Relaxed surfaces of CsSb2Os16Si14 (Pmn21)

Miller indices refer to the conventional cell with roughly a = 48.8 Å, b = 4.7 Å, c = 4.7 Å. A slab's termination, or an adsorbate's site, needn't be the most stable one. Unless it was free, the lattice is the bulk crystal's, which may come from another functional.

A (111) slab (8 Cs, 128 Os, 16 Sb and 112 Si atoms), relaxed in r2SCAN with the first 126 atoms held:
264
Lattice="6.721 0 0 -3.2221 47.6496 0 0 0 31.337" pbc="T T F"
Os 4.719 3.59 12.621
Os 2.212 14.371 12.601
Si 3.702 38.009 12.642
Si 4.195 15.677 12.659
Os -1.024 39.318 12.706
Si -0.198 32.36 12.762
Os -0.315 5.965 12.904
Os 2.163 19.117 12.945
Cs 0.952 23.257 12.915
Os 4.709 8.334 13.006
Sb 4.181 20.874 12.983
Si 3.663 42.817 12.998
Si -0.196 37.102 13.099
Os -0.978 43.865 13.114
Os -0.317 10.7 13.21
Si 1.355 29.933 13.161
Os 4.71 13.073 13.341
Sb 4.181 25.606 13.317
Si -0.122 41.74 13.42
Os 2.163 27.351 13.526
Si 1.371 34.697 13.48
Os 2.244 2.589 13.564
Si 0.164 3.643 13.597
Os -0.308 15.432 13.563
Os 4.7 17.775 13.671
Si 4.195 30.797 13.727
Os 2.198 7.148 13.799
Si 1.371 39.42 13.821
Si 0.203 8.453 13.92
Os -0.224 19.982 13.934
Os 2.212 32.099 13.854
Os 2.18 11.882 14.124
Si 4.189 35.52 14.06
Si 3.1 4.65 14.166
Os 2.212 36.838 14.189
Sb 1.328 44.615 14.171
Si 0.205 13.196 14.257
Os -0.224 26.356 14.384
Os 4.7 28.578 14.434
Si -2.515 40.284 14.382
Sb 4.551 1.697 14.506
Si 3.026 9.286 14.5
Os 2.208 16.615 14.462
Os 2.211 41.54 14.511
Cs -2.273 46.973 14.46
Si 0.196 17.828 14.658
Os -0.308 30.913 14.657
Si 3.024 14.029 14.833
Os -2.011 33.279 14.768
Si 4.593 6.89 14.889
Os -0.317 35.647 14.973
Si 3.042 18.841 15.134
Os -2.012 38.019 15.103
Si 4.593 11.614 15.216
Os 5.434 4.694 15.275
Si 0.707 5.956 15.323
Os -0.315 40.378 15.335
Si 0.196 28.387 15.404
Os 2.208 29.615 15.38
Os -2.002 42.769 15.389
Os 5.435 9.395 15.617
Si 4.577 16.376 15.569
Si 0.69 10.718 15.674
Si 3.042 27.317 15.733
Si 0.205 33.029 15.658
Os 2.18 34.348 15.711
Os 1.22 3.354 15.97
Os 5.435 14.134 15.951
Si 0.697 15.441 16.008
Si 0.203 37.772 15.991
Si 3.024 32.123 16.111
Os 2.198 39.081 16.055
Os 2.907 5.729 16.253
Os 5.385 18.881 16.294
Sb 0.682 20.638 16.332
Cs 4.174 23.02 16.264
Si 0.164 42.581 16.347
Os 1.211 8.097 16.355
Si 3.026 36.866 16.448
Si 4.577 29.697 16.51
Os 2.244 43.628 16.463
Os 2.905 10.464 16.56
Os 1.212 12.837 16.69
Sb 0.682 25.37 16.666
Si -2.128 34.461 16.829
Si 3.1 41.503 16.77
Os 5.466 2.353 16.914
Si 3.386 3.406 16.946
Os 2.914 15.196 16.912
Os -1.336 27.115 16.875
Os 1.201 17.538 17.02
Os 5.42 6.912 17.149
Si 0.697 30.56 17.076
Os -1.286 31.862 17.203
Si -2.128 39.184 17.17
Si 3.425 8.217 17.27
Os 2.998 19.745 17.283
Si 0.69 35.284 17.41
Si 6.322 4.413 17.516
Os 5.402 11.646 17.474
Os -1.286 36.602 17.539
Sb -2.17 44.379 17.521
Si 3.427 12.959 17.606
Os 2.998 26.119 17.733
Si 0.707 40.048 17.731
Si -0.473 9.05 17.849
Os 5.43 16.379 17.811
Os 1.201 28.342 17.784
Cs 0.949 46.736 17.809
Sb 1.052 1.461 17.855
Os -1.287 41.303 17.861
Si 3.418 17.591 18.008
Os 2.914 30.676 18.006
Os 1.212 33.043 18.117
Si 1.094 6.654 18.238
Si -0.474 13.793 18.182
Os 2.905 35.411 18.322
Si -0.457 18.605 18.483
Os 1.211 37.782 18.452
Os 1.935 4.458 18.624
Si 1.094 11.377 18.565
Si 3.93 5.719 18.672
Os -1.291 29.378 18.73
Os 2.907 40.142 18.684
Os 1.22 42.533 18.738
Si 3.418 28.151 18.754
Si 4.902 7.604 8.231
Si 4.893 12.209 8.545
Si 0.922 6.508 8.626
Os 5.643 5.315 8.77
Si 4.831 16.822 8.929
Os 5.587 9.898 8.965
Si 0.854 11.178 9.021
Os -1.841 43.375 9.016
Cs 4.439 23.532 9.114
Sb 0.986 20.408 9.21
Os 5.609 14.532 9.301
Si 0.88 15.819 9.296
Os 1.331 4.053 9.45
Os 3.136 6.448 9.556
Sb 1.003 26.614 9.649
Si 0.35 43.205 9.618
Os 1.35 8.714 9.662
Os -1.296 19.165 9.736
Si 3.65 4.098 9.821
Os 3.098 11.118 9.918
Si -1.86 30.199 9.876
Os 1.349 13.397 10.02
Si 3.568 41.876 10.062
Os 2.514 43.962 10.123
Si -1.752 34.804 10.156
Si 3.664 8.807 10.261
Os 3.116 15.762 10.279
Os 1.398 17.994 10.337
Os -1.282 27.765 10.341
Cs 1.151 47.37 10.276
Si 0.915 31.163 10.392
Si -1.752 39.414 10.419
Os 5.648 3.017 10.503
Os 5.663 7.454 10.532
Si 3.676 13.462 10.62
Os 3.351 20.076 10.559
Os -1.089 32.414 10.582
Si -0.133 5.071 10.843
Si 0.914 35.825 10.816
Os 5.661 12.104 10.855
Os -1.108 37.041 10.938
Sb -1.906 45.089 10.949
Sb 1.331 1.981 11.041
Os 3.368 26.749 11.029
Si 0.996 40.273 11.009
Si -0.3 9.6 11.147
Os 1.416 28.852 11.094
Os -0.822 41.666 11.114
Os -0.99 16.796 11.176
Si 3.627 17.925 11.288
Os 3.148 31.076 11.366
Os 1.419 33.486 11.433
Si 1.438 7.184 11.483
Si -0.293 14.273 11.497
Os 3.187 35.787 11.702
Si 1.404 11.854 11.817
Si -0.211 19.035 11.808
Os 1.471 38.135 11.791
Os 2.302 4.941 11.924
Os 3.219 40.594 11.91
Si 4.171 6.281 11.961
Os 1.501 43.046 12.016
Si 3.632 28.779 12.053
Os -0.977 29.902 12.105
Si 3.713 33.307 12.058
Os 2.224 9.612 12.244
Si 1.382 16.577 12.201
Si 4.137 10.973 12.328
Si -0.196 27.593 12.406
Os -1.014 34.594 12.452
Os 1.903 9.17 18.87
Si 1.11 16.097 18.886
Si 3.489 32.793 18.997
Si -0.498 27.154 19.051
Os -1.32 34.164 19.074
Os 4.329 3.188 19.212
Os 1.893 13.829 19.205
Si 3.89 10.466 19.294
Si 3.482 37.502 19.332
Si -0.508 31.935 19.494
Os -1.355 38.856 19.461
Os 6.142 5.454 19.613
Si 3.891 15.145 19.575
Os 4.362 7.919 19.653
Os 1.85 18.612 19.715
Si 3.458 42.302 19.718
Os -1.177 43.401 19.73
Sb 3.933 20.294 19.766
Si 1.145 29.522 19.821
Si -0.5 36.605 19.839
Os -0.548 10.266 19.888
Os 4.46 12.719 19.98
Cs 0.717 22.74 20.067
Sb 3.938 25.221 20.102
Os -0.528 14.96 20.231
Si 1.214 34.201 20.161
Os 1.948 2.432 20.254
Si 6.407 3.118 20.276
Os 4.518 17.397 20.293
Os 1.856 26.897 20.28
Si -0.467 41.284 20.316
Os 1.901 6.823 20.42
Si 1.258 38.939 20.438
Si -0.116 7.969 20.542
Os 1.939 31.712 20.466
Os 1.976 11.353 20.745
Os -0.318 19.152 20.657
Si 3.919 30.339 20.66
Os 1.995 36.348 20.795
Si -0.02 12.615 20.882
Os 4.53 28.013 21.042
Sb 4.141 1.411 21.11
Si 1.364 4.637 21.066
Os 1.957 15.91 21.081
Os -0.303 26.22 21.102
Si 3.958 34.986 21.05
Si 2.638 9.01 21.197
Os 1.981 41.037 21.172
Sb 1.05 43.658 21.157
Os -0.486 30.425 21.311
Os -2.207 32.678 21.401
Si 2.685 13.555 21.504
Cs -2.509 46.546 21.493
Si -0.078 16.975 21.554
Os -0.441 35.075 21.649
Os -2.214 37.373 21.726
Si 3.953 39.791 21.65
Si 2.827 17.948 21.81
Os -0.409 39.617 21.93
Os 1.979 29.375 22.028
Si -0.051 28.232 22.321
Si 0.037 32.626 22.314
Os 2.014 33.915 22.358
Si 2.834 27.246 22.452
Si 0.045 37.239 22.633
Os 2.037 38.49 22.567
Si 2.736 31.636 22.784
Si 2.738 36.181 23.096

A (311) slab (8 Cs, 128 Os, 16 Sb and 112 Si atoms), relaxed in r2SCAN with the first 145 atoms held:
264
Lattice="6.721 0 0 -2.9454 48.5868 0 0 0 31.9117" pbc="T T F"
Si 1.371 10.774 12.45
Os 2.212 8.52 12.541
Sb 0.959 24.894 12.498
Si 0.482 32.62 12.556
Os 2.488 41.207 12.594
Os 6.406 4.801 12.666
Os -1.735 37.638 12.694
Sb 1.605 44.3 12.681
Si 4.189 9.823 12.781
Si 3.695 17.005 12.755
Os 2.457 33.919 12.791
Os 2.244 1.367 12.855
Os -1.059 26.594 12.946
Si 4.854 29.201 12.94
Si 3.301 31.66 12.88
Si 0.164 2.406 13.032
Os 4.709 7.133 13.094
Os -0.038 39.943 13.249
Cs -1.996 46.595 13.292
Si -0.18 17.943 13.365
Os 2.212 13.168 13.525
Si 1.355 15.441 13.456
Si 0.48 37.271 13.54
Os -0.317 9.449 13.622
Si 0.973 29.979 13.62
Os -1.725 42.304 13.632
Sb 4.551 0.354 13.664
Si 3.1 3.325 13.735
Os 2.198 5.85 13.716
Os 3.275 25.49 13.659
Si 4.195 14.455 13.762
Os 2.475 38.559 13.784
Os -1.01 31.251 13.925
Si -1.851 33.876 13.913
Si 3.303 36.31 13.868
Si 0.203 7.126 14.016
Os 1.478 27.684 14.015
Os 4.71 11.781 14.079
Os 2.163 17.822 14.52
Os -0.308 14.087 14.624
Os 3.19 29.965 14.557
Si 0.967 34.611 14.602
Si 0.44 41.985 14.555
Si 3.026 7.871 14.705
Os 2.18 10.494 14.691
Os 5.434 3.216 14.839
Si 4.593 5.444 14.759
Sb 4.181 19.557 14.8
Si 3.377 40.859 14.825
Os 2.52 43.006 14.815
Si 3.695 27.361 14.949
Os -1.01 35.898 14.911
Si -1.851 38.507 14.902
Si 0.205 11.776 15.003
Os 1.488 32.294 14.993
Si 0.707 4.458 15.06
Os 4.7 16.392 15.054
Cs 0.952 21.927 15.061
Si -0.18 26.255 15.127
Os -1.014 28.58 15.095
Os 1.22 1.792 15.343
Os 3.182 34.611 15.523
Os -0.224 18.542 15.619
Si 0.984 39.285 15.577
Si 4.593 10.077 15.734
Si 3.024 12.522 15.689
Os 2.208 15.135 15.678
Os 5.435 7.824 15.826
Sb 4.181 24.198 15.783
Si 3.704 31.924 15.84
Os -1.011 40.511 15.878
Os 2.907 4.105 15.951
Si 0.196 16.309 16.039
Os 1.487 36.942 15.978
Sb -1.894 43.604 15.965
Os 5.466 0.671 16.139
Si 0.69 9.127 16.065
Os -1.042 33.223 16.075
Os 2.163 25.897 16.231
Si 1.355 28.505 16.225
Si -0.198 30.964 16.165
Si 3.386 1.709 16.317
Os 1.211 6.437 16.378
Os 3.184 39.247 16.534
Cs 1.226 45.899 16.576
Si 4.577 14.745 16.741
Si 3.042 17.247 16.65
Os 5.435 12.472 16.81
Si 3.702 36.575 16.825
Os 2.905 8.753 16.907
Os -0.224 24.794 16.943
Si 4.195 29.283 16.905
Os 1.497 41.608 16.917
Sb -1.894 48.244 16.949
Si 6.322 2.628 17.02
Os 5.42 5.154 17.001
Si 0.697 13.759 17.047
Os -1.024 37.863 17.068
Os 2.212 30.555 17.21
Si 1.371 33.18 17.198
Si -0.196 35.614 17.152
Si 3.425 6.43 17.301
Os 4.7 26.988 17.3
Os 1.212 11.085 17.363
Os 5.385 17.126 17.804
Os -0.308 29.269 17.842
Si 3.663 41.288 17.84
Os 2.914 13.391 17.909
Si 4.189 33.915 17.886
Si 1.094 4.748 18.044
Si 6.248 7.175 17.99
Os 5.402 9.798 17.975
Os 1.935 2.52 18.124
Sb 0.682 18.861 18.084
Si -0.122 40.163 18.11
Os -0.978 42.31 18.099
Si 0.196 26.665 18.234
Os 2.212 35.202 18.196
Si 1.371 37.811 18.186
Si 3.93 3.762 18.345
Si 3.427 11.08 18.288
Os 1.201 15.696 18.339
Cs 4.174 21.23 18.345
Os 4.71 31.598 18.278
Si 3.042 25.559 18.412
Os 2.208 27.884 18.379
Os 4.443 1.096 18.628
Os -0.317 33.915 18.807
Os 2.998 17.846 18.903
Si 4.206 38.589 18.861
Si 1.094 9.381 19.019
Si -0.474 11.826 18.973
Os 5.43 14.439 18.962
Os 1.936 7.128 19.111
Sb 0.682 23.502 19.068
Si 0.205 31.228 19.125
Os 6.129 3.409 19.236
Os 2.211 39.815 19.163
Si 3.912 8.43 19.35
Si 3.418 15.613 19.324
Os -2.012 36.246 19.263
Sb 1.328 42.908 19.25
Si 3.024 30.268 19.449
Os 2.18 32.526 19.36
Os -0.978 48.561 19.424
Si 4.907 7.088 8.271
Os 5.65 4.741 8.476
Si 0.93 5.936 8.517
Os 1.334 3.401 8.984
Sb 4.492 26.482 8.968
Si 4.896 11.604 9.221
Si 3.656 3.378 9.329
Os 5.591 9.253 9.316
Os 3.15 5.746 9.421
Si 0.863 10.503 9.558
Si 1.622 29.921 9.723
Cs 1.423 47.278 9.737
Os 5.659 2.19 9.792
Os 1.369 7.976 9.84
Os 2.197 27.462 9.857
Sb 1.346 1.112 10.245
Si 4.846 16.134 10.247
Os 5.608 13.806 10.301
Os 3.107 10.324 10.434
Os 0.11 26.359 10.404
Si 4.403 30.831 10.376
Si -0.154 4.179 10.503
Os 5.674 6.607 10.524
Si 3.675 7.987 10.461
Si 0.885 15.065 10.479
Os 1.628 42.937 10.522
Si 1.632 34.442 10.619
Os 4.91 28.442 10.748
Os 2.39 32.004 10.731
Os 1.366 12.561 10.855
Cs 4.319 22.781 10.897
Sb 1.012 19.635 10.968
Os 5.456 18.355 11.334
Os -0.072 30.604 11.34
Si 1.437 6.202 11.428
Si -0.28 8.646 11.423
Si 4.403 35.397 11.412
Si 0.312 41.277 11.397
Si 3.837 42.808 11.362
Os 5.67 11.179 11.486
Si 3.685 12.565 11.454
Os 3.126 14.91 11.451
Os 2.315 3.917 11.555
Si 1.696 38.993 11.551
Os -0.638 43.389 11.56
Si 0.402 28.227 11.686
Os -1.777 32.964 11.737
Os 2.382 36.556 11.734
Si 4.174 5.247 11.77
Os 1.443 17.091 11.794
Os 4.728 2.451 11.94
Si 3.3 26.991 11.863
Os 2.517 29.325 11.889
Os 3.379 19.182 12.262
Os -0.069 35.21 12.304
Si -0.281 13.234 12.424
Si -2.307 39.905 12.386
Os 5.745 15.803 12.464
Si 6.568 0.995 19.479
Si 4.639 27.841 19.49
Os 4.395 5.805 19.608
Os -1.36 25.177 19.583
Os -0.29 38.497 19.79
Si -0.501 16.489 19.887
Os 1.896 11.712 19.993
Si 1.112 14.002 19.983
Si 0.266 35.838 20.1
Os -1.985 40.796 20.113
Sb 1.289 47.57 20.127
Os 1.909 4.573 20.237
Os 6.154 8.105 20.161
Os 3.176 24.409 20.335
Si 0.701 28.546 20.404
Os -1.294 29.926 20.425
Os 2.157 37.159 20.422
Si 1.689 2.205 20.507
Si -0.096 5.722 20.526
Si 3.894 12.963 20.548
Os 1.332 26.164 20.465
Si 4.703 32.442 20.467
Si 3.002 34.867 20.468
Os 4.461 10.491 20.585
Cs -2.105 45.171 20.591
Os 1.85 16.397 21.14
Os 3.009 28.536 21.084
Si 0.264 40.489 21.104
Os 2.015 9.058 21.165
Os -0.525 12.689 21.161
Si 2.737 6.652 21.318
Os 2.357 41.583 21.285
Sb 3.944 18.049 21.428
Si 0.734 33.091 21.43
Os -1.226 34.482 21.383
Si -1.944 37.078 21.396
Si 0.008 10.27 21.456
Os 1.291 30.758 21.475
Os 4.512 15.098 21.561
Os -1.214 27.395 21.64
Si 3.057 39.42 21.622
Si -0.367 25.216 21.779
Si 3.476 26.242 21.806
Cs 0.769 20.503 21.868
Os 3.051 33.097 22.048
Os 1.96 13.527 22.127
Os -0.306 16.82 22.113
Si 2.697 11.137 22.233
Si 3.536 30.585 22.366
Os 1.292 35.362 22.439
Os -1.203 39.044 22.39
Os -1.201 31.85 22.595
Si -0.073 14.539 22.718
Si -0.479 29.532 22.703
Sb -2.106 41.596 22.697
Si 0.756 37.76 22.772
Os 3.113 37.538 22.975
Si 2.818 15.453 23.13
Si 3.556 35.091 23.325
Os -1.169 36.343 23.448
Si -0.474 33.984 23.635

A (311) slab (8 Cs, 128 Os, 16 Sb and 112 Si atoms), relaxed in r2SCAN with the first 175 atoms held:
264
Lattice="6.721 0 0 -2.9454 48.5868 0 0 0 33.6704" pbc="T T F"
Os 5.435 12.472 12.502
Si 3.702 36.575 12.516
Os 2.905 8.753 12.599
Os -0.224 24.794 12.635
Si 4.195 29.283 12.596
Os 1.497 41.608 12.608
Sb -1.894 48.244 12.64
Si 6.322 2.628 12.711
Os 5.42 5.154 12.692
Si 0.697 13.759 12.738
Si -0.196 35.614 12.844
Os -1.024 37.863 12.76
Os 2.212 30.555 12.901
Si 1.371 33.18 12.89
Si 3.425 6.43 12.992
Os 4.7 26.988 12.991
Os 1.212 11.085 13.055
Os 5.385 17.126 13.496
Os -0.308 29.269 13.533
Si 3.663 41.288 13.531
Os 2.914 13.391 13.6
Si 4.189 33.915 13.578
Si 1.094 4.748 13.736
Si 6.248 7.175 13.681
Os 5.402 9.798 13.667
Os 1.935 2.52 13.815
Sb 0.682 18.861 13.776
Si -0.122 40.163 13.801
Os -0.978 42.31 13.791
Si 0.196 26.665 13.925
Os 2.212 35.202 13.887
Si 1.371 37.811 13.878
Si 3.93 3.762 14.037
Si 3.427 11.08 13.979
Os 1.201 15.696 14.03
Cs 4.174 21.23 14.037
Os 4.71 31.598 13.97
Si 3.042 25.559 14.103
Os 2.208 27.884 14.071
Os 4.443 1.096 14.32
Os -0.317 33.915 14.499
Os 2.998 17.846 14.595
Si 4.206 38.589 14.553
Si 1.094 9.381 14.711
Si -0.474 11.826 14.665
Os 5.43 14.439 14.654
Os 1.936 7.128 14.802
Sb 0.682 23.502 14.759
Si 0.205 31.228 14.817
Os 6.129 3.409 14.927
Os 2.211 39.815 14.854
Sb 1.328 42.908 14.942
Si 3.912 8.43 15.042
Si 3.418 15.613 15.015
Os -2.012 36.246 14.955
Si 3.024 30.268 15.141
Os 2.18 32.526 15.052
Os -0.978 48.561 15.116
Os -1.336 25.201 15.207
Si 4.577 27.809 15.201
Si 6.608 1.013 15.293
Os 4.433 5.741 15.354
Os -0.315 38.551 15.51
Si -0.457 16.551 15.626
Cs -2.273 45.203 15.553
Si 1.078 14.049 15.717
Os 1.936 11.776 15.786
Si 0.203 35.879 15.801
Os 6.127 8.057 15.883
Os 2.998 24.097 15.92
Si 0.697 28.587 15.881
Os -2.002 40.911 15.893
Sb 1.328 47.548 15.925
Si 2.824 1.932 15.996
Os 1.921 4.458 15.977
Si 3.919 13.063 16.023
Os 2.198 37.167 16.044
Si 3.026 34.918 16.129
Os -1.286 29.858 16.186
Si 4.593 32.484 16.174
Si -0.073 5.733 16.277
Os 4.434 10.389 16.34
Os 1.201 26.292 16.276
Os 1.886 16.43 16.781
Os 2.914 28.573 16.818
Si 0.164 40.592 16.816
Os -0.585 12.695 16.885
Si 0.69 33.219 16.862
Si 4.316 4.052 17.02
Si 2.749 6.479 16.966
Os 1.903 9.102 16.952
Os 5.157 1.824 17.1
Sb 3.904 18.165 17.061
Si 3.1 39.467 17.086
Os 2.244 41.614 17.076
Si 3.418 25.968 17.21
Os -1.286 34.506 17.172
Si -2.128 37.114 17.163
Si 0.431 3.066 17.321
Si -0.071 10.384 17.264
Os 4.424 15 17.315
Cs 0.676 20.534 17.322
Os 1.212 30.902 17.254
Si -0.457 24.863 17.388
Os -1.291 27.188 17.356
Os 0.944 0.4 17.604
Os 2.905 33.219 17.783
Si 0.707 37.893 17.838
Si 2.748 11.13 17.95
Os 1.931 13.743 17.939
Os -0.5 17.15 17.879
Si 4.316 8.685 17.995
Sb 3.904 22.806 18.044
Os 5.158 6.432 18.087
Si 3.427 30.531 18.101
Os -1.287 39.119 18.139
Os 2.63 2.713 18.212
Os 1.211 35.55 18.239
Sb -2.17 42.212 18.226
Si 0.413 7.734 18.326
Si -0.081 14.916 18.3
Os -1.319 31.83 18.336
Si -0.474 29.571 18.425
Os 2.244 47.865 18.4
Os 1.886 24.505 18.492
Si 1.078 27.113 18.486
Si 3.109 0.317 18.577
Os 0.934 5.045 18.639
Os 2.907 37.855 18.795
Cs 0.949 44.507 18.837
Si 2.765 15.855 18.911
Si 4.3 13.353 19.002
Os 5.158 11.08 19.071
Si 3.425 35.183 19.086
Os 2.628 7.361 19.168
Os -0.5 23.401 19.204
Si 3.919 27.891 19.165
Os 1.22 40.215 19.178
Sb -2.17 46.852 19.21
Si 6.046 1.236 19.281
Os 5.143 3.762 19.262
Si 0.42 12.366 19.308
Os -1.301 36.47 19.329
Si -0.473 34.222 19.413
Os 1.936 29.162 19.471
Si 1.094 31.788 19.459
Si 3.149 5.037 19.561
Os 0.935 9.693 19.624
Os 4.424 25.595 19.561
Os 5.108 15.734 20.065
Os -0.585 27.877 20.102
Si 3.912 32.523 20.147
Si 3.386 39.896 20.101
Os 5.125 8.406 20.236
Os 2.637 11.999 20.17
Si 0.817 3.356 20.305
Si 5.971 5.783 20.251
Sb 0.406 17.469 20.345
Os 1.658 1.127 20.385
Si 1.094 36.418 20.447
Si -0.399 38.771 20.371
Os -1.255 40.918 20.36
Si 3.151 9.688 20.549
Si -0.081 25.272 20.495
Os 4.434 30.206 20.539
Os 1.936 33.81 20.457
Si 3.653 2.37 20.606
Os 0.925 14.304 20.6
Cs 3.898 19.838 20.606
Os 1.931 26.492 20.64
Si 2.765 24.167 20.672
Os 1.22 48.291 20.889
Os -0.594 32.523 21.068
Si 3.93 37.197 21.122
Os 2.722 16.454 21.164
Sb 1.216 26.128 7.576
Os -1.045 26.936 8.683
Si 4.884 29.308 8.713
Os 3.588 25.933 9.048
Si 0.938 30.12 9.339
Cs 0.681 22.81 9.523
Os 1.501 27.737 9.634
Si -1.768 33.784 9.619
Os -1.042 31.357 9.708
Os 3.18 29.894 10.3
Si 0.903 34.693 10.419
Si 4.548 5.627 10.523
Si -1.865 38.26 10.564
Os 5.385 3.263 10.722
Si 3.673 27.494 10.7
Os 1.411 32.265 10.713
Os -1.12 35.886 10.708
Si 0.67 4.45 10.752
Si -0.12 26.374 10.835
Os -0.928 28.637 10.863
Os 1.08 1.873 11.215
Sb 4.146 24.475 11.202
Si 3.717 32.019 11.272
Os 3.164 34.519 11.274
Si 0.981 39.408 11.35
Si 4.608 10.278 11.478
Si 3.382 1.915 11.626
Os 5.272 7.797 11.632
Os 2.874 4.264 11.691
Os 1.467 36.924 11.695
Si 0.595 9.016 11.801
Os -1.106 40.418 11.769
Si 1.391 28.53 11.888
Si -0.244 30.977 11.885
Os -1.018 33.242 11.859
Cs 1.103 45.708 11.898
Os 2.088 25.985 12.019
Os 5.338 0.687 12.129
Os 1.179 6.494 12.109
Os 3.23 39.183 12.23
Si 4.621 14.787 12.459
Os 5.127 12.964 21.221
Os 1.644 5.767 21.281
Si 0.878 8.016 21.275
Si 5.932 10.396 21.263
Si 0.01 29.971 21.34
Os 1.946 38.441 21.394
Os 5.877 1.979 21.506
Os 2.063 31.175 21.519
Os 4.395 34.827 21.47
Si 3.171 14.21 21.584
Sb 1.009 41.445 21.626
Si 2.707 28.717 21.669
Os -1.205 47.469 21.74
Os 4.104 4.421 21.882
Si 3.636 6.982 21.89
Si 3.28 48.167 21.863
Si -0.802 15.043 22.14
Os -0.561 37.177 22.094
Si 0.852 12.602 22.232
Os 1.631 10.322 22.258
Si -0.086 34.519 22.344
Os -2.37 39.446 22.32
Os 5.932 6.722 22.426
Os 1.646 3.229 22.486
Os 1.946 35.653 22.496
Sb 0.935 46.281 22.488
Si 2.783 33.309 22.638
Cs -2.494 43.922 22.723
Si 1.174 0.97 22.83
Si 6.348 4.349 22.758
Si 3.628 11.558 22.837
Os 4.203 9.115 22.881
Os 1.71 7.661 23.444
Os 5.944 11.311 23.438
Os 1.571 14.984 23.377
Si -0.319 39.202 23.435
Si 2.377 5.283 23.564
Os 1.977 39.831 23.586
Sb 3.622 16.649 23.701
Si 1.372 37.543 23.718
Si -0.28 8.898 23.764
Os 4.257 13.695 23.82
Os 1.687 12.132 24.394
Os -0.587 15.441 24.355
Si 2.428 9.734 24.498
Sb 4.211 40.421 24.724
Si -0.326 13.18 24.981
Si 2.557 14.066 25.375
